Relaxed structures from a DFT study of Ce in place of Hf at the 180° domain wall on (010) in polar orthorhombic (Pca21) Hf0.5Zr0.5O2

They can include metastable forms and reference structures, such as a clean host or a free molecule. Learned potentials proposed many of the starting structures, and made any amorphous part.

The defect with the wall at one place (CeHf27O112Zr28), relaxed in r2SCAN+rVV10:
168
Lattice="5.0629 5.2509 0 -5.0629 5.2509 0 0.001 0.0001 35.2089" pbc="T T T"
O -1.217 1.373 0.226
O -3.764 6.505 0.229
O 1.299 6.505 0.229
O -1.217 6.624 0.226
Hf 0.076 2.804 1.152
Zr -2.457 5.074 1.158
Zr 2.606 5.074 1.157
Hf 0.076 8.055 1.152
O -3.108 3.269 2.103
O 1.954 3.27 2.103
O -0.568 4.558 2.131
O -0.567 9.809 2.131
O -0.555 1.933 2.877
O -3.099 5.896 2.902
O 1.964 5.897 2.902
O -0.555 7.184 2.877
Hf 0.095 0.171 3.85
Hf 0.095 5.423 3.85
Zr -2.437 7.704 3.843
Zr 2.626 7.704 3.843
O -1.166 3.858 4.809
O -3.712 4.013 4.806
O 1.35 4.013 4.807
O -1.166 9.108 4.808
O -1.165 1.229 5.219
O -1.165 6.48 5.219
O -3.712 6.641 5.222
O 1.351 6.641 5.221
Hf 0.088 2.792 6.175
Zr -2.442 5.081 6.181
Zr 2.62 5.081 6.181
Hf 0.088 8.043 6.175
O -3.134 3.288 7.148
O 1.929 3.288 7.148
O -0.592 4.536 7.176
O -0.591 9.788 7.174
O -0.589 1.913 7.877
O -3.133 5.912 7.902
O 1.931 5.912 7.903
O -0.59 7.163 7.877
Hf 0.088 0.166 8.87
Hf 0.088 5.417 8.872
Zr -2.444 7.705 8.864
Zr 2.62 7.706 8.864
O -1.17 3.849 9.84
O -3.716 4.018 9.834
O 1.347 4.017 9.836
O -1.17 9.1 9.835
O -1.168 1.224 10.237
O -1.169 6.472 10.238
O -3.715 6.643 10.242
O 1.348 6.644 10.24
Hf 0.085 2.787 11.2
Zr -2.449 5.081 11.209
Zr 2.62 5.079 11.206
Hf 0.085 8.043 11.199
O -3.138 3.285 12.173
O 1.926 3.286 12.172
O -0.6 4.529 12.205
O -0.588 9.792 12.193
O -0.591 1.908 12.903
O -3.137 5.902 12.937
O 1.919 5.912 12.926
O -0.602 7.157 12.893
Hf 0.076 0.156 13.909
Hf 0.081 5.424 13.886
Zr -2.457 7.702 13.889
Zr 2.621 7.703 13.888
O 1.329 4.011 14.85
O -1.186 9.098 14.822
O -1.18 3.856 14.87
O -3.722 4.002 14.876
O -1.18 1.226 15.259
O -1.165 6.487 15.266
O -3.718 6.633 15.287
O 1.347 6.651 15.269
Hf 0.09 2.807 16.228
Zr -2.42 5.073 16.228
Zr 2.572 5.081 16.228
Hf 0.076 8.033 16.22
O -0.685 9.767 17.128
O 1.902 3.305 17.232
O -0.563 4.575 17.216
O -3.222 3.385 17.302
O -0.653 1.975 17.905
O 1.957 5.931 17.98
O -2.961 5.981 17.959
O -0.521 7.22 17.988
Ce -4.92 5.361 18.9
Hf 0.104 5.419 18.962
Zr -2.401 7.736 18.966
Zr 2.621 7.707 18.985
O -1.127 3.866 19.919
O 1.377 4.03 19.937
O -3.633 3.958 20.035
O -1.17 9.038 20.037
O -1.128 6.462 20.345
O -1.181 1.298 20.411
O 1.362 6.617 20.352
O -3.643 6.671 20.377
Hf 0.113 2.798 21.317
Zr 2.645 5.079 21.343
Zr -2.383 5.083 21.354
Hf 0.128 8.014 21.358
O -3.075 3.267 22.318
O 1.966 3.284 22.299
O -0.535 4.554 22.305
O -0.529 9.806 22.309
O -0.535 1.937 23.062
O -3.087 5.893 23.085
O 1.963 5.896 23.082
O -0.566 7.167 23.058
Hf 0.096 0.175 24.028
Hf 0.095 5.422 24.042
Zr -2.45 7.7 24.028
Zr 2.632 7.694 24.038
O 1.314 3.88 24.97
O -1.199 3.996 24.967
O 1.317 9.128 24.969
O -1.202 9.243 24.961
O -1.168 1.245 25.419
O -1.172 6.501 25.417
O -3.718 6.624 25.414
O 1.342 6.618 25.412
Hf 0.049 2.801 26.343
Zr -2.483 5.073 26.346
Zr 2.585 5.069 26.347
Hf 0.048 8.053 26.337
O -1.834 3.265 27.288
O -4.377 4.559 27.319
O 0.689 4.557 27.32
O -1.834 8.516 27.289
O 0.675 1.931 28.068
O -1.845 5.895 28.093
O 3.219 5.895 28.093
O 0.675 7.183 28.065
Hf 0.025 0.171 29.039
Hf 0.025 5.423 29.038
Zr -2.506 7.702 29.032
Zr 2.556 7.702 29.031
O 1.284 3.862 29.991
O -1.233 4.007 29.987
O 3.83 4.007 29.988
O 1.284 9.113 29.991
O -1.234 1.382 30.414
O -3.781 6.488 30.412
O 1.282 6.488 30.411
O -1.234 6.633 30.415
Hf 0.022 2.798 31.358
Zr -2.508 5.077 31.365
Zr 2.554 5.077 31.365
Hf 0.022 8.049 31.359
O -1.85 3.271 32.31
O -4.394 4.559 32.334
O 0.668 4.559 32.334
O -1.85 8.522 32.31
O 0.677 1.936 33.084
O -1.845 5.893 33.112
O 3.218 5.893 33.112
O 0.677 7.186 33.084
Hf 0.036 0.179 34.057
Hf 0.036 5.43 34.057
Zr -2.494 7.699 34.051
Zr 2.569 7.699 34.051
O -1.187 3.88 34.985
O -3.734 3.999 34.987
O 1.329 3.999 34.987
O -1.187 9.131 34.985
